Relaxed crystal structures

PdPt2Cu (Cmmm), relaxed in r2SCAN:
{"group": "Cmmm", "cell": {"a": 7.735, "b": 5.416, "c": 2.738}, "sites": [["Cu", "2a", 0, 0, 0], ["Pd", "2b", 0.5, 0, 0], ["Pt", "4f", 0.25, 0.25, 0.5]]}

Ir2CuB (P63/mmc), relaxed in r2SCAN:
{"group": "P6_3/mmc", "cell": {"a": 2.748, "c": 14.566}, "sites": [["Cu", "2a", 0, 0, 0], ["Ir", "4f", "1/3", "2/3", 0.1479], ["B", "2d", "1/3", "2/3", 0.75]]}

Ir2CuB (Cmcm), relaxed in r2SCAN:
{"group": "Cmcm", "cell": {"a": 2.857, "b": 11.613, "c": 5.691}, "sites": [["Ir", "8f", 0, 0.1472, 0.0052], ["Cu", "4c", 0, 0.5008, 0.25], ["B", "4c", 0, 0.2899, 0.25]]}

Ir2CuB (P-6m2), relaxed in r2SCAN:
{"group": "P-6m2", "cell": {"a": 2.752, "c": 7.255}, "sites": [["Cu", "1a", 0, 0, 0], ["Ir", "2h", "1/3", "2/3", 0.296], ["B", "1b", 0, 0, 0.5]]}

Pt2CuSi (Pnma), relaxed in r2SCAN:
{"group": "Pnma", "cell": {"a": 5.838, "b": 7.258, "c": 5.367}, "sites": [["Pt", "8d", 0.1566, 0.0482, 0.3066], ["Cu", "4c", -0.0335, 0.25, 0.94], ["Si", "4c", 0.8757, 0.25, 0.4881]]}

Pt2AgSi (Pnma), no spin, relaxed in r2SCAN:
{"group": "Pnma", "cell": {"a": 7.247, "b": 6.886, "c": 5.039}, "sites": [["Pt", "8d", 0.1638, 0.0476, 0.3607], ["Ag", "4c", 0.0442, 0.25, 0.8819], ["Si", "4c", 0.8889, 0.25, 0.3821]]}

Pt2CuB (P63/mmc), relaxed in r2SCAN:
{"group": "P6_3/mmc", "cell": {"a": 2.905, "c": 13.887}, "sites": [["Cu", "2a", 0, 0, 0], ["Pt", "4f", "1/3", "2/3", 0.1492], ["B", "2b", 0, 0, 0.25]]}

Ir2CuC (P63/mmc), no spin, relaxed in r2SCAN:
{"group": "P6_3/mmc", "cell": {"a": 2.767, "c": 14.223}, "sites": [["Cu", "2a", 0, 0, 0], ["Ir", "4f", "1/3", "2/3", 0.1507], ["C", "2b", 0, 0, 0.25]]}

Pt2CuB (Cmcm), relaxed in r2SCAN:
{"group": "Cmcm", "cell": {"a": 3.384, "b": 10.641, "c": 5.512}, "sites": [["Pt", "8f", 0, 0.1419, 0.0014], ["Cu", "4c", 0, 0.4957, 0.25], ["B", "4c", 0, 0.7012, 0.25]]}

Pd2CuB (Cmcm), relaxed in r2SCAN:
{"group": "Cmcm", "cell": {"a": 3.339, "b": 10.643, "c": 5.497}, "sites": [["Pd", "8f", 0, 0.1452, 0.0017], ["Cu", "4c", 0, 0.4977, 0.25], ["B", "4c", 0, 0.6961, 0.25]]}

Pt2CuB (Pnma), relaxed in r2SCAN:
{"group": "Pnma", "cell": {"a": 5.668, "b": 5.48, "c": 6.427}, "sites": [["Pt", "8d", 0.1444, 0.0029, 0.3253], ["Cu", "4c", -0.0034, 0.25, 0.9918], ["B", "4c", 0.855, 0.25, 0.3924]]}

Pt2CuB (Immm), relaxed in r2SCAN:
{"group": "Immm", "cell": {"a": 3.352, "b": 10.784, "c": 5.501}, "sites": [["Pt", "8l", 0, 0.1421, 0.2497], ["Cu", "2b", 0, 0.5, 0.5], ["Cu", "2d", 0.5, 0, 0.5], ["B", "4g", 0, 0.2967, 0]]}
